Relaxed point defects in Ga2SiSe (I-42d)

Each is one defect in a periodic cell, named by the atoms that it adds and removes. Nearby atoms may have rearranged, and its site needn't be the most stable one. Unless it was free, the lattice is the bulk crystal's, which may come from another functional.

One interstitial Si atom (Ga24Se12Si13, charge +3, atomic moments summing to 0.6 μB), relaxed in r2SCAN+rVV10:
49
Lattice="2.8291 -8.4873 -5.7193 2.8291 8.4873 -5.7193 8.4873 -2.8291 5.7193" pbc="T T T"
Si 5.707 -2.86 -8.588
Se 8.468 0.012 -8.577
Ga 4.28 1.506 -7.204
Ga 7.096 -1.465 -7.096
Ga 4.279 -4.138 -7.035
Se 5.67 -5.683 -5.685
Si 2.831 -2.811 -5.72
Si 8.45 -2.848 -5.716
Se 5.632 0.019 -5.712
Se 11.31 0 -5.699
Si 2.828 2.862 -5.705
Ga 7.201 -4.255 -4.272
Ga 12.884 -4.113 -4.291
Ga 4.126 -1.45 -4.28
Ga 9.748 -1.408 -4.324
Ga 7.246 1.422 -4.293
Ga 4.292 4.239 -4.307
Ga 4.086 -7.048 -4.24
Se 5.659 -2.846 -2.869
Se 11.284 -2.829 -2.853
Si 8.462 -0.049 -2.876
Se 5.665 2.784 -2.852
Si 8.46 -5.658 -2.839
Si 2.822 -5.604 -2.841
Si 2.863 -0.047 -2.85
Ga 9.906 1.291 -1.567
Ga 6.977 4.466 -1.528
Ga 7.063 -6.939 -1.407
Ga 4.271 -4.385 -1.416
Ga 9.903 -4.417 -1.443
Ga 1.422 -1.298 -1.437
Ga 7.065 -1.311 -1.436
Ga 4.22 1.26 -1.419
Ga 9.804 -10.123 -1.316
Si 5.67 -5.653 0.004
Se 8.483 -2.862 -0.037
Se 2.874 -2.805 -0.011
Si 0.078 0.034 -0.011
Si 5.638 -0.042 -0.041
Se 8.482 2.852 -0.008
Ga 10.046 -7.07 1.418
Ga 6.933 -4.24 1.419
Ga 10.04 -1.565 1.408
Ga 6.787 1.403 1.413
Si 10.016 1.429 1.438
Ga 4.371 -1.386 1.455
Se 8.501 -5.637 2.836
Si 5.669 -2.819 2.833
Se 8.48 -0.022 2.835

One interstitial Si atom (Ga24Se12Si13, charge +1, atomic moments summing to 0.4 μB), loosely relaxed in r2SCAN+rVV10:
49
Lattice="2.8291 -8.4873 -5.7193 2.8291 8.4873 -5.7193 8.4873 -2.8291 5.7193" pbc="T T T"
Si 5.694 -2.788 -8.536
Ga 4.32 1.506 -7.207
Ga 4.258 -4.095 -7.072
Ga 7.153 -1.513 -7.111
Si 2.873 2.785 -5.776
Si 2.848 -8.471 -5.723
Se 5.659 -5.656 -5.715
Si 8.485 -2.85 -5.705
Se 5.646 -0.022 -5.739
Se 11.292 -0.012 -5.695
Si 8.474 2.815 -5.713
Ga 4.105 -7.071 -4.281
Ga 7.21 -4.25 -4.276
Ga 12.887 -4.158 -4.263
Ga 4.093 -1.434 -4.286
Ga 9.738 -1.404 -4.29
Ga 7.203 1.406 -4.29
Ga 4.253 4.264 -4.318
Se 5.674 -8.475 -2.864
Si 2.85 -5.638 -2.874
Se 5.65 -2.837 -2.866
Si 2.836 -0.028 -2.854
Si 8.445 -0.024 -2.866
Se 5.626 2.792 -2.867
Si 8.452 5.641 -2.862
Si 8.477 -5.653 -2.843
Se 11.288 -2.81 -2.848
Ga 9.918 1.25 -1.527
Ga 6.994 4.413 -1.478
Ga 9.822 -10.107 -1.376
Ga 7.075 -6.925 -1.407
Ga 4.264 -4.395 -1.431
Ga 9.887 -4.386 -1.428
Ga 1.394 -1.275 -1.437
Ga 7.051 -1.286 -1.426
Ga 4.208 1.256 -1.419
Si 11.289 -5.643 0.002
Se 8.451 -2.852 -0.005
Se 2.868 -2.795 -0.018
Si 5.654 0.007 -0.023
Se 8.458 2.869 -0.025
Ga 10.036 -7.084 1.421
Ga 6.887 -4.251 1.433
Ga 10.052 -1.501 1.401
Ga 4.414 -1.384 1.443
Ga 6.871 1.412 1.437
Si 10.19 1.425 1.404
Se 8.48 -5.651 2.84
Se 8.436 -0.056 2.899

One interstitial Si atom (Ga24Se12Si13, charge -1, atomic moments summing to 0.5 μB), loosely relaxed in r2SCAN+rVV10:
49
Lattice="2.8291 -8.4873 -5.7193 2.8291 8.4873 -5.7193 8.4873 -2.8291 5.7193" pbc="T T T"
Si 5.56 -2.862 -8.707
Si 5.583 2.805 -8.535
Ga 7.599 -1.899 -8.033
Ga 4.209 -3.994 -7.108
Ga 4.403 1.369 -7.044
Se 7.549 -0.803 -5.902
Se 5.61 -5.586 -5.753
Se 11.247 -0.04 -5.693
Se 5.569 5.669 -5.736
Si 8.379 2.802 -5.642
Si 8.491 -2.877 -5.314
Si 5.468 0.1 -5.339
Ga 3.997 -6.963 -4.381
Ga 3.95 4.157 -4.368
Ga 12.806 -4.2 -4.339
Ga 4.07 -1.433 -4.241
Ga 7.066 -4.33 -4.116
Ga 7.01 1.497 -4.146
Ga 9.871 -1.418 -4.03
Se 5.767 -8.297 -3.245
Si 8.451 -5.712 -2.778
Se 5.583 -2.846 -2.759
Si 2.763 -0.021 -2.836
Si 8.492 0.119 -2.836
Se 11.253 2.845 -2.843
Se 5.546 2.995 -2.776
Se 11.363 -2.896 -2.737
Ga 9.861 -9.976 -1.504
Ga 7.138 -1.249 -1.47
Ga 4.201 1.298 -1.468
Ga 6.8 4.742 -1.517
Ga 6.978 -6.945 -1.363
Ga 4.172 -4.416 -1.38
Ga 9.851 -4.409 -1.355
Ga 1.328 -1.232 -1.408
Ga 9.861 1.307 -1.329
Si 11.327 -0.107 -0.113
Si 5.717 0.073 -0.126
Si 11.218 -11.251 -0.038
Se 8.429 -2.831 0.035
Se 8.384 2.933 -0.023
Si 11.244 -5.67 0.089
Ga 4.443 -1.362 1.214
Ga 10.049 -1.413 1.42
Ga 6.898 1.457 1.412
Ga 9.969 -7.114 1.469
Ga 6.843 -4.257 1.451
Si 5.588 -2.722 2.793
Se 8.491 0.068 2.828

One interstitial Si atom (Ga24Se12Si13, charge -3, atomic moments summing to 0.5 μB), loosely relaxed in r2SCAN+rVV10:
49
Lattice="2.8291 -8.4873 -5.7193 2.8291 8.4873 -5.7193 8.4873 -2.8291 5.7193" pbc="T T T"
Si 5.577 -2.858 -8.683
Se 8.438 -0.026 -8.634
Si 5.561 2.828 -8.635
Ga 6.965 -1.574 -7.231
Ga 4.092 1.556 -7.219
Ga 4.315 -4.076 -7.076
Si 8.431 2.715 -5.865
Si 8.369 -2.82 -5.769
Se 5.545 -0.003 -5.785
Se 5.661 -5.686 -5.685
Si 2.929 -2.796 -5.657
Se 11.152 -0.082 -5.644
Ga 12.797 -4.258 -4.406
Ga 7.129 1.404 -4.375
Ga 4.087 4.267 -4.386
Ga 4.004 -7.101 -4.33
Ga 7.19 -4.239 -4.252
Ga 9.566 -1.358 -4.32
Ga 4.13 -1.434 -4.191
Si 8.526 -5.71 -2.952
Se 11.219 -2.85 -2.959
Se 5.703 -2.82 -2.855
Si 8.404 0.074 -2.891
Se 5.627 2.893 -2.913
Si 2.968 0.012 -2.799
Se 10.681 -7.986 -1.838
Ga 9.974 1.46 -1.723
Ga 4.286 -4.431 -1.592
Ga 7.135 -7.012 -1.455
Ga 9.965 -4.558 -1.485
Ga 7.047 4.556 -1.517
Ga 1.616 -1.315 -1.35
Ga 4.323 1.321 -1.387
Ga 7.649 -0.889 -0.889
Se 8.435 2.976 -0.227
Se 8.514 -3.125 -0.079
Si 0.051 -0.103 -0.064
Si 11.23 0.169 -0.141
Se 2.951 -2.927 0.018
Si 5.71 0.07 0.049
Si 9.141 0.024 0.841
Ga 9.983 -7.104 1.289
Ga 6.785 -4.317 1.278
Ga 4.426 -1.352 1.382
Ga 7.157 1.353 1.51
Ga 9.464 -1.993 2.001
Se 8.574 -5.497 2.689
Si 5.69 -2.795 2.752
Ga 7.636 -1.881 3.728

One interstitial Ga atom (Ga25Se12Si12, charge +3), relaxed in r2SCAN+rVV10:
49
Lattice="2.8291 -8.4873 -5.7193 2.8291 8.4873 -5.7193 8.4873 -2.8291 5.7193" pbc="T T T"
Si 5.768 -2.896 -8.552
Se 8.456 0.005 -8.578
Ga 4.251 1.492 -7.231
Ga 7.073 -1.427 -7.068
Ga 4.293 -4.146 -7.031
Se 5.672 -5.698 -5.668
Si 2.841 -2.814 -5.721
Si 8.43 -2.844 -5.722
Se 5.622 0.049 -5.7
Se 11.302 0 -5.698
Si 2.866 2.885 -5.726
Ga 7.191 -4.247 -4.263
Ga 12.906 -4.173 -4.289
Ga 4.118 -1.439 -4.279
Ga 9.748 -1.427 -4.328
Ga 7.277 1.422 -4.291
Ga 4.315 4.236 -4.307
Ga 4.072 -7.054 -4.245
Se 11.289 -2.867 -2.865
Se 5.652 -2.839 -2.865
Si 8.483 -0.057 -2.872
Si 2.866 -0.025 -2.852
Se 5.682 2.773 -2.856
Si 8.453 -5.652 -2.838
Si 2.813 -5.607 -2.841
Ga 9.921 1.302 -1.569
Ga 6.952 4.471 -1.544
Ga 7.055 -6.947 -1.421
Ga 4.266 -4.387 -1.417
Ga 9.891 -4.425 -1.423
Ga 1.427 -1.285 -1.446
Ga 7.069 -1.303 -1.435
Ga 4.231 1.262 -1.411
Ga 9.777 -10.141 -1.3
Se 8.459 2.863 -0.056
Si 5.679 -5.646 -0.005
Se 2.88 -2.797 -0.023
Se 8.497 -2.842 -0.029
Si 0.067 0.013 -0.007
Si 5.647 -0.034 -0.036
Ga 10.048 -7.066 1.415
Ga 6.941 -4.234 1.414
Ga 10.052 -1.529 1.412
Ga 4.378 -1.385 1.446
Ga 6.785 1.414 1.416
Ga 9.965 1.427 1.446
Se 8.51 -5.626 2.827
Si 5.663 -2.825 2.828
Se 8.448 -0.038 2.864

One interstitial Ga atom (Ga25Se12Si12, charge +1), relaxed in r2SCAN+rVV10:
49
Lattice="2.8291 -8.4873 -5.7193 2.8291 8.4873 -5.7193 8.4873 -2.8291 5.7193" pbc="T T T"
Si 5.667 -2.817 -8.577
Si 5.617 2.793 -8.575
Ga 4.213 1.517 -7.154
Ga 4.286 -4.088 -7.135
Ga 7.073 -1.554 -7.146
Si 2.843 -8.482 -5.707
Se 5.664 -5.679 -5.722
Si 8.475 -2.819 -5.713
Se 5.649 -0.003 -5.708
Se 11.307 -0.009 -5.711
Si 8.48 2.815 -5.701
Si 2.835 2.856 -5.731
Se 5.667 5.643 -5.694
Ga 4.101 -7.077 -4.268
Ga 7.203 -4.261 -4.322
Ga 12.884 -4.234 -4.28
Ga 4.086 -1.438 -4.322
Ga 9.75 -1.422 -4.281
Ga 7.198 1.421 -4.269
Ga 4.102 4.261 -4.274
Se 5.66 -8.49 -2.859
Se 5.554 -2.948 -2.928
Se 11.292 -2.85 -2.862
Si 8.482 0.001 -2.855
Se 5.662 2.857 -2.85
Si 8.398 -5.604 -2.791
Si 2.957 -0.055 -2.78
Ga 6.904 -1.368 -1.609
Ga 10.07 1.383 -1.618
Ga 9.907 -10.061 -1.411
Ga 7.041 -6.96 -1.397
Ga 4.182 -4.463 -1.392
Ga 9.903 -4.399 -1.43
Ga 1.465 -1.249 -1.376
Ga 4.314 1.316 -1.412
Ga 7.072 4.43 -1.424
Si 11.315 -5.675 -0.028
Se 8.507 -2.849 0.007
Si 5.685 -0.011 0.015
Ga 8.504 -0.012 -0.034
Se 8.489 2.868 -0.004
Ga 10.075 -7.099 1.395
Ga 6.913 -4.214 1.403
Ga 4.384 -1.418 1.444
Ga 6.828 1.481 1.539
Ga 10.204 -1.454 1.554
Se 8.591 -5.55 2.764
Si 5.671 -2.819 2.862
Se 8.514 0.005 2.928

One interstitial Ga atom (Ga25Se12Si12, charge +2, atomic moments summing to 0.6 μB), relaxed in r2SCAN+rVV10:
49
Lattice="2.8291 -8.4873 -5.7193 2.8291 8.4873 -5.7193 8.4873 -2.8291 5.7193" pbc="T T T"
Si 5.731 -2.845 -8.558
Ga 4.277 1.508 -7.201
Ga 7.091 -1.466 -7.09
Ga 4.286 -4.131 -7.047
Se 5.681 -5.683 -5.689
Si 2.836 -2.819 -5.717
Si 8.456 -2.838 -5.721
Se 5.637 0.022 -5.71
Se 11.304 -0.005 -5.696
Si 2.861 2.842 -5.738
Ga 4.096 -7.057 -4.259
Ga 7.212 -4.248 -4.274
Ga 12.892 -4.152 -4.266
Ga 4.117 -1.437 -4.28
Ga 9.75 -1.419 -4.313
Ga 7.247 1.418 -4.294
Ga 4.261 4.247 -4.311
Se 5.649 -8.478 -2.858
Si 2.83 -5.628 -2.852
Se 5.66 -2.842 -2.867
Se 11.294 -2.834 -2.854
Si 2.857 -0.032 -2.852
Si 8.472 -0.039 -2.877
Se 5.661 2.785 -2.869
Si 8.477 -5.652 -2.841
Ga 9.919 1.282 -1.549
Ga 6.962 4.454 -1.531
Ga 7.072 -6.937 -1.419
Ga 4.266 -4.392 -1.423
Ga 9.906 -4.407 -1.427
Ga 1.42 -1.282 -1.435
Ga 7.068 -1.295 -1.438
Ga 4.234 1.265 -1.427
Ga 9.796 -10.141 -1.319
Se 8.444 2.895 -0.071
Si 5.673 -5.656 -0.003
Se 8.479 -2.852 -0.024
Se 2.876 -2.804 -0.021
Si 0.052 0.013 0.004
Si 5.654 -0.017 -0.035
Ga 10.05 -7.075 1.421
Ga 6.923 -4.24 1.426
Ga 10.047 -1.53 1.407
Ga 4.388 -1.382 1.436
Ga 6.832 1.411 1.422
Ga 9.939 1.421 1.439
Se 8.502 -5.635 2.835
Si 5.644 -2.827 2.835
Se 8.433 -0.083 2.91

Se in place of one Si atom (Ga24Se13Si11, charge +2), relaxed in r2SCAN+rVV10:
48
Lattice="2.8291 -8.4873 -5.7193 2.8291 8.4873 -5.7193 8.4873 -2.8291 5.7193" pbc="T T T"
Si 5.714 -2.843 -8.572
Si 5.605 2.836 -8.556
Ga 4.242 -4.071 -7.135
Ga 7.061 -1.526 -7.126
Ga 4.235 1.523 -7.126
Se 5.658 -5.653 -5.733
Si 2.835 -2.801 -5.719
Si 8.47 -2.826 -5.732
Se 5.647 0.003 -5.704
Se 11.322 -0.002 -5.71
Se 5.659 5.645 -5.695
Ga 7.213 -4.225 -4.274
Ga 4.099 -1.413 -4.271
Ga 9.733 -1.415 -4.305
Ga 7.223 1.411 -4.293
Ga 4.103 4.204 -4.29
Ga 4.196 -6.958 -4.197
Ga 12.764 -4.36 -4.193
Se 5.65 -8.499 -2.889
Si 8.489 -5.647 -2.867
Se 5.647 -2.826 -2.858
Se 11.31 -2.823 -2.89
Si 8.49 -0.001 -2.868
Si 2.847 0.056 -2.865
Se 5.658 2.816 -2.869
Si 8.471 5.597 -2.883
Se 11.304 2.832 -2.847
Ga 9.786 -9.944 -1.543
Ga 1.536 -1.377 -1.526
Ga 7.08 -6.916 -1.444
Ga 4.262 -4.395 -1.441
Ga 9.89 -4.391 -1.425
Ga 7.082 -1.275 -1.439
Ga 9.906 1.246 -1.432
Ga 4.274 1.273 -1.417
Ga 7.031 4.382 -1.434
Si 5.662 -5.669 -0.007
Se 8.492 -2.824 -0.003
Si 5.688 0.006 -0.01
Si 11.313 -0.013 -0.004
Se 8.485 2.833 -0.027
Ga 10.065 -7.054 1.416
Ga 6.952 -4.245 1.393
Ga 4.42 -1.4 1.418
Ga 10.027 -1.415 1.417
Ga 6.92 1.427 1.436
Se 8.501 0.006 2.879
Se 8.488 -2.83 5.711

Se in place of one Ga atom (Ga23Se13Si12, charge +3), relaxed in r2SCAN+rVV10:
48
Lattice="2.8291 -8.4873 -5.7193 2.8291 8.4873 -5.7193 8.4873 -2.8291 5.7193" pbc="T T T"
Si 5.663 0.03 -11.367
Si 5.72 -2.873 -8.584
Si 5.618 2.713 -8.617
Se 8.567 -0.313 -8.354
Ga 4.019 -3.962 -7.299
Ga 4.245 1.426 -7.123
Ga 6.99 -1.666 -7.01
Se 5.685 -5.322 -6.034
Si 8.604 -2.882 -5.675
Si 2.895 2.815 -5.735
Se 5.662 -0.044 -5.649
Se 4.215 -7.095 -4.291
Ga 7.082 -4.171 -4.327
Ga 4.02 -1.388 -4.275
Ga 7.257 1.414 -4.294
Ga 4.173 4.213 -4.31
Ga 12.81 -4.229 -4.172
Ga 9.774 -1.41 -4.237
Si 8.434 -5.651 -2.932
Se 5.576 -2.824 -2.864
Se 5.731 2.855 -2.88
Se 11.259 -2.884 -2.793
Si 8.485 0.018 -2.828
Si 2.792 0.054 -2.832
Ga 7.032 -6.97 -1.464
Ga 4.251 -4.462 -1.457
Ga 7.012 -1.25 -1.453
Ga 9.98 1.256 -1.455
Ga 4.23 1.379 -1.483
Ga 7.147 4.378 -1.452
Ga 9.901 -9.962 -1.403
Ga 9.706 -4.359 -1.393
Ga 1.476 -1.273 -1.361
Se 8.489 -8.468 0.008
Si 5.688 -5.673 -0.009
Si 11.222 -5.584 -0.023
Se 2.875 -2.874 -0.003
Se 8.418 -2.765 0.008
Si 5.593 0.068 -0.034
Se 8.575 2.852 0.002
Ga 6.92 1.473 1.336
Ga 10.06 -7.099 1.375
Ga 6.984 -4.285 1.433
Ga 4.473 -1.465 1.427
Ga 10.047 -1.396 1.396
Se 8.427 0.041 2.778
Se 8.565 -5.659 2.886
Si 5.765 -2.858 2.877

Se in place of one Ga atom (Ga23Se13Si12, charge +1), relaxed in r2SCAN+rVV10:
48
Lattice="2.8291 -8.4873 -5.7193 2.8291 8.4873 -5.7193 8.4873 -2.8291 5.7193" pbc="T T T"
Si 5.669 -2.781 -8.653
Si 5.612 2.738 -8.621
Se 8.562 -0.312 -8.338
Ga 4.132 -3.96 -7.316
Ga 4.232 1.431 -7.154
Ga 7.032 -1.722 -7.027
Se 5.704 -5.346 -5.997
Si 2.885 2.818 -5.753
Se 5.663 -0.041 -5.694
Se 11.305 -0.03 -5.666
Si 8.522 -2.91 -5.645
Se 4.229 -7.052 -4.309
Ga 12.854 -4.156 -4.256
Ga 4.059 -1.405 -4.284
Ga 9.704 -1.41 -4.251
Ga 7.215 1.43 -4.286
Ga 4.117 4.256 -4.319
Ga 7.194 -4.275 -4.244
Se 5.627 -2.83 -2.881
Si 2.832 0.044 -2.859
Se 5.692 2.882 -2.88
Si 8.421 -5.741 -2.843
Se 11.236 -2.869 -2.838
Si 8.46 0.024 -2.836
Ga 9.901 -9.945 -1.452
Ga 4.277 -4.442 -1.475
Ga 4.223 1.377 -1.463
Ga 7.043 -7.037 -1.407
Ga 9.76 -4.406 -1.392
Ga 1.474 -1.223 -1.376
Ga 7.001 -1.229 -1.424
Ga 9.943 1.26 -1.443
Ga 7.118 4.392 -1.4
Si 11.295 -11.215 0.018
Si 5.678 -5.685 -0.012
Si 11.277 -5.617 -0.031
Se 2.87 -2.856 -0.018
Se 8.436 -2.785 -0.003
Si 5.586 0.066 -0.009
Se 8.555 2.847 0.008
Ga 10.064 -7.084 1.382
Ga 6.965 -4.279 1.429
Ga 10.057 -1.41 1.395
Ga 6.917 1.457 1.385
Ga 4.452 -1.443 1.456
Se 8.461 0.032 2.786
Se 8.553 -5.653 2.886
Si 5.734 -2.869 2.88

Se in place of one Ga atom (Ga23Se13Si12, charge +2, atomic moments summing to 0.6 μB), relaxed in r2SCAN+rVV10:
48
Lattice="2.8291 -8.4873 -5.7193 2.8291 8.4873 -5.7193 8.4873 -2.8291 5.7193" pbc="T T T"
Si 5.689 -2.829 -8.62
Si 5.624 2.727 -8.614
Se 8.557 -0.314 -8.344
Ga 4.072 -3.963 -7.305
Ga 4.24 1.431 -7.137
Ga 7.002 -1.698 -7.014
Se 5.687 -5.341 -6.006
Si 2.821 -8.426 -5.675
Si 8.568 -2.89 -5.663
Se 5.662 -0.043 -5.673
Se 11.313 -0.003 -5.695
Si 2.887 2.815 -5.745
Se 4.228 -7.082 -4.296
Ga 7.136 -4.219 -4.285
Ga 4.037 -1.392 -4.286
Ga 7.236 1.419 -4.291
Ga 4.142 4.231 -4.313
Ga 12.832 -4.195 -4.216
Ga 9.749 -1.41 -4.24
Si 8.424 -5.693 -2.89
Se 5.602 -2.819 -2.878
Si 2.812 0.051 -2.851
Se 5.71 2.866 -2.88
Se 11.251 -2.876 -2.814
Si 8.475 0.018 -2.834
Ga 4.275 -4.445 -1.467
Ga 4.225 1.376 -1.473
Ga 9.908 -9.951 -1.428
Ga 7.035 -6.998 -1.436
Ga 9.73 -4.38 -1.395
Ga 1.479 -1.247 -1.371
Ga 7.004 -1.234 -1.437
Ga 9.962 1.258 -1.449
Ga 7.131 4.381 -1.426
Si 5.684 -5.676 -0.006
Si 11.245 -5.598 -0.03
Se 2.871 -2.867 -0.011
Se 8.427 -2.773 0
Si 5.586 0.067 -0.02
Se 8.562 2.845 0.005
Ga 10.068 -7.096 1.376
Ga 6.981 -4.281 1.435
Ga 4.462 -1.457 1.44
Ga 10.047 -1.402 1.397
Ga 6.913 1.465 1.363
Se 8.443 0.038 2.782
Se 8.564 -5.66 2.887
Si 5.751 -2.864 2.883

Ga in place of one Se atom (Ga25Se11Si12, charge +1), relaxed in r2SCAN+rVV10:
48
Lattice="2.8291 -8.4873 -5.7193 2.8291 8.4873 -5.7193 8.4873 -2.8291 5.7193" pbc="T T T"
Si 5.612 -2.891 -8.727
Ga 7.04 -1.543 -7.429
Ga 4.255 1.445 -7.403
Ga 4.279 -4.068 -7.156
Si 8.366 -2.708 -5.779
Ga 5.545 -0.091 -5.846
Si 2.879 2.65 -5.771
Se 5.681 -5.605 -5.703
Si 2.988 -2.639 -5.735
Si 8.327 2.652 -5.685
Se 5.629 5.611 -5.729
Ga 4.093 -7.047 -4.364
Ga 12.806 -4.275 -4.387
Ga 9.757 -1.334 -4.409
Ga 4.097 4.14 -4.377
Ga 7.237 -4.175 -4.264
Ga 4.263 -1.32 -4.076
Ga 7.057 1.27 -4.14
Se 5.67 -8.469 -2.971
Si 2.817 -5.626 -2.959
Se 11.217 -2.839 -3.014
Se 11.29 2.784 -2.877
Si 8.437 5.658 -2.867
Si 8.49 -5.626 -2.834
Si 8.484 -0.092 -2.845
Si 2.788 -0.033 -2.771
Se 5.586 2.818 -2.824
Se 5.654 -2.894 -2.749
Ga 9.912 -10.051 -1.484
Ga 9.911 1.208 -1.461
Ga 7.026 -6.918 -1.444
Ga 4.177 -4.474 -1.398
Ga 9.912 -4.339 -1.411
Ga 1.355 -1.331 -1.396
Ga 7.109 -1.342 -1.362
Ga 4.199 1.269 -1.365
Ga 6.998 4.419 -1.449
Se 8.536 -8.428 -0.065
Se 8.429 2.797 -0.06
Si 5.678 -0.005 -0.014
Si 11.285 5.657 -0.024
Se 8.424 -2.915 0.085
Ga 10.117 -6.952 1.358
Ga 4.393 -1.44 1.367
Ga 6.791 -4.368 1.48
Ga 10.04 -1.489 1.456
Ga 6.902 1.406 1.458
Se 8.514 0.012 2.856

Ga in place of one Se atom (Ga25Se11Si12, charge +3), relaxed in r2SCAN+rVV10:
48
Lattice="2.8291 -8.4873 -5.7193 2.8291 8.4873 -5.7193 8.4873 -2.8291 5.7193" pbc="T T T"
Si 5.605 -2.835 -8.661
Ga 7.16 -1.631 -7.366
Ga 4.12 1.647 -7.391
Ga 4.276 -4.107 -7.159
Se 5.689 -5.616 -5.715
Si 2.873 -2.808 -5.742
Si 8.417 -2.752 -5.692
Si 2.848 2.745 -5.696
Si 8.452 2.748 -5.713
Se 5.672 5.623 -5.723
Ga 5.56 0.101 -5.619
Ga 4.153 -7.073 -4.363
Ga 12.887 -4.239 -4.406
Ga 7.211 -4.218 -4.253
Ga 9.783 -1.358 -4.347
Ga 4.123 4.218 -4.326
Ga 4.003 -1.563 -4.066
Ga 7.319 1.532 -4.045
Se 11.284 -2.829 -2.951
Se 5.686 -8.466 -2.907
Si 2.896 -5.665 -2.917
Se 11.313 2.78 -2.869
Si 8.498 -5.637 -2.844
Se 5.643 -2.881 -2.772
Si 8.48 -0.102 -2.818
Si 2.839 0.083 -2.826
Se 5.633 2.866 -2.813
Ga 9.952 -10.044 -1.496
Ga 1.449 -1.372 -1.453
Ga 7.095 -6.939 -1.427
Ga 4.22 -4.439 -1.382
Ga 9.9 -4.359 -1.417
Ga 7.056 -1.318 -1.356
Ga 4.258 1.304 -1.361
Ga 9.874 1.271 -1.434
Ga 7.051 4.451 -1.432
Si 0.063 0.022 -0.078
Se 8.527 -8.506 -0.037
Se 8.458 -2.868 0.04
Si 5.681 0.023 0.013
Se 8.457 2.843 -0.026
Ga 10.03 -7.082 1.398
Ga 4.402 -1.405 1.405
Ga 9.983 -1.444 1.434
Ga 6.89 -4.279 1.468
Ga 6.931 1.438 1.45
Se 8.512 0.026 2.839
Si 5.641 -2.812 2.852

Ga in place of one Se atom (Ga25Se11Si12, charge -1), relaxed in r2SCAN+rVV10:
48
Lattice="2.8291 -8.4873 -5.7193 2.8291 8.4873 -5.7193 8.4873 -2.8291 5.7193" pbc="T T T"
Si 5.647 0.01 -11.408
Si 5.608 -2.866 -8.649
Ga 6.848 -1.391 -7.275
Ga 4.46 1.332 -7.256
Ga 4.205 -4.087 -7.16
Se 5.666 -5.647 -5.769
Si 8.315 -2.68 -5.75
Se 11.298 -0.01 -5.732
Si 3.02 2.678 -5.722
Se 5.668 5.651 -5.69
Si 8.514 2.827 -5.648
Ga 5.66 -0.002 -5.452
Ga 4.117 -7.02 -4.32
Ga 12.813 -4.26 -4.327
Ga 7.2 -4.21 -4.295
Ga 4.165 -1.462 -4.31
Ga 9.689 -1.367 -4.3
Ga 7.172 1.429 -4.284
Ga 4.143 4.196 -4.285
Se 5.656 -8.456 -2.903
Si 2.841 -5.629 -2.884
Si 8.488 -5.649 -2.882
Se 11.256 -2.838 -2.931
Si 2.833 -0.103 -2.854
Se 5.637 -2.885 -2.807
Si 8.506 0.062 -2.836
Se 11.329 2.825 -2.835
Se 5.676 2.88 -2.8
Ga 7.089 -1.269 -1.456
Ga 4.237 1.241 -1.47
Ga 9.92 -10.042 -1.43
Ga 7.06 -6.898 -1.424
Ga 4.264 -4.442 -1.381
Ga 9.904 -4.396 -1.43
Ga 1.404 -1.264 -1.376
Ga 10.016 1.175 -1.41
Ga 6.989 4.502 -1.425
Si 11.297 -5.662 0.019
Se 8.503 -2.817 0.003
Si 5.67 0.005 -0.032
Se 8.469 2.833 -0.049
Ga 10.021 -7.074 1.408
Ga 6.939 -4.225 1.446
Ga 10.114 -1.473 1.434
Ga 4.407 -1.392 1.414
Ga 6.931 1.42 1.406
Se 8.509 -0.02 2.81
Si 5.656 -2.798 2.87

Ga in place of one Se atom (Ga25Se11Si12, charge -3), relaxed in r2SCAN+rVV10:
48
Lattice="2.8291 -8.4873 -5.7193 2.8291 8.4873 -5.7193 8.4873 -2.8291 5.7193" pbc="T T T"
Si 5.709 -2.849 -8.559
Si 5.561 2.826 -8.557
Ga 4.216 -4.07 -7.159
Ga 4.299 1.424 -7.071
Ga 6.967 -1.479 -7.046
Si 8.449 -2.859 -5.8
Ga 5.644 -0.006 -5.76
Se 5.621 -5.69 -5.736
Si 14.104 -2.849 -5.687
Se 11.277 -0.032 -5.737
Si 8.48 2.791 -5.678
Se 5.647 5.641 -5.718
Ga 4.201 -1.348 -4.424
Ga 7.074 1.319 -4.407
Ga 4.043 -7.064 -4.252
Ga 7.208 -4.253 -4.317
Ga 9.661 -1.457 -4.319
Ga 4.045 4.193 -4.297
Ga 12.858 -4.264 -4.217
Se 5.652 -8.515 -2.911
Si 8.456 -5.692 -2.884
Se 5.625 -2.886 -2.872
Se 11.249 -2.819 -2.904
Si 2.814 -0.093 -2.913
Si 8.473 0.062 -2.925
Se 5.647 2.837 -2.855
Si 8.477 5.636 -2.886
Ga 9.903 -4.419 -1.483
Ga 7.079 -1.274 -1.529
Ga 4.211 1.235 -1.498
Ga 9.874 -10.075 -1.429
Ga 7.026 -6.945 -1.448
Ga 4.252 -4.462 -1.437
Ga 1.388 -1.252 -1.412
Ga 9.885 1.241 -1.434
Ga 7.055 4.364 -1.433
Si 5.654 -0.027 -0.073
Si 11.337 -0.009 -0.089
Si 11.288 -5.639 0
Se 8.499 -2.818 -0.046
Se 8.481 2.811 0.012
Ga 10.051 -7.071 1.387
Ga 6.935 -4.232 1.372
Ga 4.39 -1.406 1.402
Ga 10.103 -1.416 1.393
Ga 6.892 1.384 1.394
Se 8.466 -5.652 2.845
Se 8.463 -0.03 2.834
